Relaxed structures: Pm-3n V3Si(100) on I-42m V3S(100)

2 cells of V3Si(100) on 1 of V3S(100), with [010] along [001]; the film is strained by +0.4% and −3.3% in the plane and +1.3% along its normal. The learned potential PET-MAD placed the film on the substrate, for up to three pairs of terminations. DFT then relaxed up to 6 Å on each side of the interface, with the rest of the substrate held and the rest of the film rigid, and the same atoms of each slab alone.

The interface (12 S, 10 Si and 66 V atoms), relaxed in r2SCAN+rVV10:
88
Lattice="4.5212 0 0 0 9.3823 0 0 0 38.4" pbc="T T F"
V 0 0.001 7.052
S 2.261 9.378 7.167
V 1.123 2.474 7.748
V 3.398 6.916 7.741
S 0.003 4.7 7.971
V 3.402 1.756 8.357
V 1.116 7.619 8.353
V 2.265 4.687 8.774
V 1.124 0.779 9.37
V 3.396 8.6 9.369
S 2.22 2.736 10.086
V 4.481 3.373 10.116
V 0.04 6.009 10.12
S 2.302 6.64 10.084
V 3.451 0.912 11.009
V 1.072 8.467 11.008
V 2.259 4.687 11.445
V 1.165 1.898 12.004
V 3.355 7.482 12.004
S 0 4.691 12.087
S 2.261 0 12.805
V 3.428 2.813 12.913
V 1.093 6.569 12.913
V 0 0 13.456
V 1.185 3.834 13.935
V 3.336 5.548 13.935
V 2.261 1.335 14.791
S 0 1.987 14.791
S 0 7.396 14.791
V 2.261 8.047 14.791
V 3.358 3.871 15.647
V 1.196 5.539 15.619
V 4.478 9.356 16.133
V 3.432 6.551 16.619
V 1.106 2.863 16.704
S 2.173 9.337 16.746
V 3.398 1.869 17.416
S 0.046 4.793 17.541
V 1.129 7.335 17.624
V 2.31 4.779 18.199
V 3.258 8.418 18.547
V 1.072 0.813 18.616
S 2.187 2.739 19.224
V 0.03 3.352 19.56
V 0.038 5.846 19.701
S 2.284 6.678 19.924
V 0.486 8.265 20.008
V 3.625 1.184 20.096
V 2.365 4.484 20.812
V 2.469 8.92 21.074
V 1.312 2.016 21.933
Si 0.123 4.452 22.016
V 1.282 6.756 22.175
V 3.55 6.778 22.188
V 3.558 2.168 22.308
Si 0.124 9.145 22.313
V 2.378 4.418 23.234
V 2.385 9.125 23.42
Si 2.355 2.098 24.525
V 0.122 3.294 24.503
V 0.13 5.547 24.468
Si 2.396 6.746 24.517
V 0.1 0.911 24.552
V 0.142 7.933 24.551
V 2.384 4.419 25.662
V 2.387 9.105 25.676
V 1.259 2.078 26.873
V 3.511 2.079 26.874
Si 0.125 4.424 26.874
V 1.259 6.769 26.873
V 3.511 6.77 26.874
Si 0.125 9.115 26.874
V 2.386 4.423 28.085
V 2.386 9.114 28.085
V 0.123 0.897 29.205
Si 2.383 2.077 29.172
V 0.122 3.256 29.203
V 0.123 5.588 29.205
Si 2.383 6.768 29.172
V 0.122 7.948 29.203
V 2.384 4.423 30.474
V 2.384 9.114 30.474
V 1.387 2.075 31.473
V 3.379 2.074 31.474
Si 0.122 4.423 31.491
V 1.387 6.766 31.473
V 3.379 6.765 31.474
Si 0.122 9.114 31.491

The slab of I-42m V3S(100) alone (12 S and 36 V atoms), relaxed in r2SCAN+rVV10:
48
Lattice="4.5212 0 0 0 9.3823 0 0 0 26.88" pbc="T T F"
V 0 0.001 6.911
S 2.261 9.378 7.026
V 1.123 2.474 7.607
V 3.398 6.916 7.6
S 0.003 4.7 7.83
V 3.402 1.756 8.216
V 1.116 7.619 8.212
V 2.265 4.687 8.633
V 1.124 0.779 9.229
V 3.396 8.6 9.228
S 2.22 2.736 9.945
S 2.302 6.64 9.943
V 4.481 3.373 9.975
V 0.04 6.009 9.979
V 3.451 0.912 10.868
V 1.072 8.467 10.867
V 2.259 4.687 11.304
V 1.165 1.898 11.863
S 0 4.691 11.946
V 3.355 7.482 11.863
S 2.261 0 12.664
V 3.428 2.813 12.772
V 1.093 6.569 12.772
V 0 0 13.315
V 1.185 3.834 13.794
V 3.336 5.548 13.794
V 2.261 1.335 14.65
S 0 1.987 14.65
S 0 7.396 14.65
V 2.261 8.047 14.65
V 3.336 3.851 15.504
V 1.186 5.532 15.502
V 0 0 15.992
V 1.094 2.832 16.494
V 3.425 6.553 16.494
S 2.26 9.381 16.631
S 0.002 4.696 17.362
V 3.385 1.949 17.502
V 1.134 7.431 17.503
V 2.262 4.691 18.074
V 1.134 0.844 18.531
V 3.386 8.537 18.53
V 0.008 3.215 19.15
V 4.513 6.17 19.157
S 2.268 2.801 19.53
S 2.253 6.579 19.532
V 3.408 0.821 20.014
V 1.116 8.559 20.018

The strained slab of Pm-3n V3Si(100) alone (10 Si and 30 V atoms), relaxed in r2SCAN+rVV10:
40
Lattice="4.5212 0 0 0 9.3823 0 0 0 24" pbc="T T F"
V 2.354 4.45 6.767
V 2.354 9.14 6.767
V 1.265 2.103 7.928
V 3.446 2.103 7.928
Si 0.094 4.449 7.894
V 1.265 6.794 7.928
V 3.446 6.794 7.928
Si 0.094 9.14 7.893
V 2.355 4.449 8.969
V 2.355 9.14 8.969
V 0.095 0.905 10.235
Si 2.355 2.103 10.245
V 0.094 3.301 10.235
V 0.095 5.596 10.235
Si 2.355 6.794 10.245
V 0.094 7.992 10.235
V 2.356 4.449 11.399
V 2.356 9.14 11.399
V 1.229 2.103 12.588
V 3.482 2.104 12.588
Si 0.096 4.449 12.589
V 1.229 6.794 12.588
V 3.482 6.795 12.588
Si 0.096 9.14 12.589
V 2.357 4.448 13.8
V 2.357 9.139 13.8
V 0.093 0.922 14.92
Si 2.354 2.102 14.887
V 0.092 3.282 14.918
V 0.093 5.613 14.92
Si 2.354 6.793 14.887
V 0.092 7.973 14.918
V 2.354 4.449 16.189
V 2.354 9.14 16.189
V 1.358 2.1 17.188
V 3.35 2.099 17.189
Si 0.092 4.448 17.206
V 1.358 6.791 17.188
V 3.35 6.79 17.189
Si 0.092 9.139 17.206

The interface (12 S, 10 Si and 66 V atoms), relaxed in r2SCAN+rVV10:
88
Lattice="4.5212 0 0 0 9.3823 0 0 0 38.4" pbc="T T F"
V 1.182 3.915 6.758
V 3.349 5.465 6.756
S 4.501 1.897 7.214
S 0.04 7.477 7.224
V 2.226 1.499 7.633
V 2.316 7.888 7.638
V 3.383 3.826 8.257
V 1.152 5.55 8.259
V 4.519 0 8.681
V 1.099 2.731 9.285
V 3.43 6.644 9.276
S 2.258 0.006 9.375
S 0.007 4.694 10.123
V 3.366 1.847 10.264
V 1.157 7.535 10.255
V 2.266 4.689 10.729
V 1.07 0.84 11.24
V 3.448 8.542 11.236
S 2.261 2.704 12.077
V 0 3.356 12.077
V 0 6.027 12.077
S 2.261 6.678 12.077
V 3.446 0.857 12.934
V 1.075 8.526 12.934
V 2.261 4.691 13.413
V 1.167 1.878 13.956
V 3.354 7.504 13.956
S 0 4.691 14.064
V 3.418 2.817 14.826
S 2.248 9.348 14.771
V 1.094 6.585 14.919
V 4.512 9.356 15.472
V 1.18 3.812 15.895
V 3.353 5.614 15.893
V 2.211 1.325 16.659
S 4.478 1.966 16.722
V 2.31 8.074 16.813
S 0.051 7.39 16.889
V 3.325 3.9 17.438
V 1.209 5.474 17.624
V 4.42 9.37 18.228
S 2.154 0.265 18.736
V 1.143 2.517 18.724
V 3.519 6.479 18.772
V 3.42 2.172 19.12
V 1.385 7.553 19.281
S 4.487 4.421 19.387
V 2.227 4.525 20.027
V 4.498 0.853 21.225
V 4.379 7.974 21.24
Si 2.225 2.167 21.333
V 4.492 3.238 21.39
V 4.514 5.65 21.378
Si 2.233 6.703 21.398
V 2.205 9.124 22.276
V 2.25 4.441 22.461
V 1.11 2.058 23.624
V 3.366 2.074 23.632
V 3.353 6.789 23.635
Si 4.477 9.126 23.587
Si 4.501 4.435 23.684
V 1.093 6.798 23.66
V 2.223 9.119 24.791
V 2.239 4.426 24.853
V 4.494 0.88 25.973
Si 2.235 2.073 25.983
V 4.495 3.261 26.003
V 4.5 5.593 26.002
Si 2.236 6.784 25.995
V 4.493 7.981 25.972
V 2.233 4.429 27.155
V 2.233 9.12 27.155
V 1.102 2.084 28.349
V 3.364 2.085 28.347
Si 4.494 4.43 28.317
V 1.102 6.775 28.349
V 3.364 6.776 28.347
Si 4.494 9.121 28.317
V 2.234 4.43 29.631
V 2.234 9.121 29.631
V 4.492 3.315 30.643
V 4.492 8.006 30.643
V 4.492 0.851 30.652
Si 2.23 2.083 30.699
V 4.492 5.543 30.652
Si 2.23 6.774 30.699
V 2.228 4.426 31.804
V 2.228 9.117 31.804

The slab of I-42m V3S(100) alone (12 S and 36 V atoms), relaxed in r2SCAN+rVV10:
48
Lattice="4.5212 0 0 0 9.3823 0 0 0 26.88" pbc="T T F"
V 1.182 3.915 6.801
V 3.349 5.465 6.798
S 4.501 1.897 7.257
S 0.04 7.477 7.267
V 2.226 1.499 7.676
V 2.316 7.888 7.681
V 3.383 3.826 8.299
V 1.152 5.55 8.301
V 4.519 0 8.723
V 1.099 2.731 9.328
V 3.43 6.644 9.318
S 2.258 0.006 9.418
S 0.007 4.694 10.165
V 3.366 1.847 10.307
V 1.157 7.535 10.298
V 2.266 4.689 10.771
V 1.07 0.84 11.283
V 3.448 8.542 11.278
S 2.261 2.704 12.12
V 0 3.356 12.12
V 0 6.027 12.12
S 2.261 6.678 12.12
V 3.446 0.857 12.977
V 1.075 8.526 12.977
V 2.261 4.691 13.456
V 1.167 1.878 13.998
V 3.354 7.504 13.998
S 0 4.691 14.107
S 2.249 9.38 14.833
V 3.425 2.798 14.922
V 1.106 6.575 14.923
V 4.511 9.381 15.529
V 1.178 3.775 15.904
V 3.361 5.583 15.912
V 2.174 1.319 16.804
S 0.031 7.415 16.827
S 4.434 1.956 16.851
V 2.299 8.057 16.905
V 1.267 5.527 17.521
V 3.343 3.919 17.596
V 4.318 9.324 18.195
V 1.079 2.963 18.593
V 3.669 6.3 18.671
S 2.007 0.299 19.018
V 1.625 7.403 19.142
V 3.186 2.228 19.243
V 1.732 4.886 19.821
S 4.008 4.288 20.059

The strained slab of Pm-3n V3Si(100) alone (10 Si and 30 V atoms), relaxed in r2SCAN+rVV10:
40
Lattice="4.5212 0 0 0 9.3823 0 0 0 24" pbc="T T F"
Si 2.228 2.083 6.731
Si 2.228 6.776 6.732
V 4.489 0.831 6.787
V 4.489 3.331 6.794
V 4.488 5.527 6.794
V 4.488 8.028 6.788
V 2.228 4.43 7.712
V 2.228 9.121 7.715
V 1.101 2.083 9.047
V 3.354 2.083 9.047
V 1.101 6.776 9.047
V 3.354 6.776 9.047
Si 4.488 4.429 9.091
Si 4.489 9.121 9.088
V 2.228 4.43 10.244
V 2.228 9.121 10.238
V 4.488 0.89 11.397
Si 2.228 2.084 11.389
V 4.488 3.275 11.398
V 4.488 5.585 11.398
Si 2.228 6.776 11.389
V 4.488 7.969 11.397
V 2.228 4.429 12.564
V 2.228 9.12 12.564
Si 4.488 4.431 13.726
Si 4.488 9.122 13.726
V 1.096 2.084 13.758
V 3.358 2.085 13.756
V 1.096 6.775 13.758
V 3.358 6.776 13.756
V 2.228 4.43 15.04
V 2.228 9.121 15.04
V 4.486 0.852 16.061
Si 2.225 2.083 16.108
V 4.486 3.315 16.053
V 4.486 5.543 16.061
Si 2.225 6.775 16.108
V 4.486 8.006 16.053
V 2.223 4.427 17.213
V 2.223 9.118 17.213

The interface (12 S, 10 Si and 66 V atoms), relaxed in r2SCAN+rVV10:
88
Lattice="4.5212 0 0 0 9.3823 0 0 0 38.4" pbc="T T F"
V 1.182 3.915 6.98
V 3.349 5.465 6.977
S 4.501 1.897 7.436
S 0.04 7.477 7.446
V 2.226 1.499 7.855
V 2.316 7.888 7.86
V 3.383 3.826 8.478
V 1.152 5.55 8.48
V 4.519 0 8.902
V 1.099 2.731 9.507
V 3.43 6.644 9.498
S 2.258 0.006 9.597
S 0.007 4.694 10.344
V 3.366 1.847 10.486
V 1.157 7.535 10.477
V 2.266 4.689 10.95
V 1.07 0.84 11.462
V 3.448 8.542 11.457
S 2.261 2.704 12.299
V 0 3.356 12.299
V 0 6.027 12.299
S 2.261 6.678 12.299
V 3.446 0.857 13.156
V 1.075 8.526 13.156
V 2.261 4.691 13.635
V 1.167 1.878 14.177
V 3.354 7.504 14.177
S 0 4.691 14.286
S 2.27 0.013 15.004
V 3.407 2.814 15.083
V 1.093 6.568 15.087
V 0.011 9.357 15.68
V 1.188 3.844 16.11
V 3.352 5.578 16.104
S 0.009 1.94 16.878
V 2.321 8.031 16.933
S 0.052 7.418 16.977
V 2.272 1.296 17.08
V 3.335 3.848 17.785
V 1.186 5.556 17.831
V 0.155 0.038 18.486
V 0.923 2.954 18.711
V 3.437 6.625 18.846
S 2.367 9.007 19.025
V 2.67 1.771 19.93
S 0.184 5.043 19.939
V 2.405 4.43 20.064
V 1.318 7.179 20.214
V 3.771 8.422 20.755
V 0.138 2.939 20.964
V 1.174 0.689 22.041
V 3.512 5.651 22.007
Si 2.378 3.073 22.213
V 1.244 5.364 22.263
V 3.43 0.794 22.397
Si 2.209 7.787 22.44
V 4.501 7.78 23.284
V 0.104 3.092 23.365
Si 0.07 5.45 24.543
Si 0.092 0.737 24.587
V 2.338 1.95 24.565
V 2.333 4.244 24.561
V 2.337 6.611 24.598
V 2.327 8.95 24.631
V 0.071 3.104 25.714
V 0.073 7.777 25.7
V 1.196 0.743 26.928
V 3.465 0.742 26.928
Si 2.331 3.088 26.928
V 1.196 5.434 26.928
V 3.465 5.433 26.928
Si 2.331 7.779 26.928
V 0.071 3.087 28.14
V 0.071 7.778 28.14
Si 0.068 0.741 29.226
Si 0.068 5.432 29.226
V 2.328 1.921 29.257
V 2.328 4.252 29.26
V 2.328 6.612 29.257
V 2.328 8.943 29.26
V 0.068 3.087 30.528
V 0.068 7.778 30.528
V 1.064 0.738 31.528
V 3.593 0.739 31.528
Si 2.328 3.087 31.546
V 1.064 5.429 31.528
V 3.593 5.43 31.528
Si 2.328 7.778 31.546
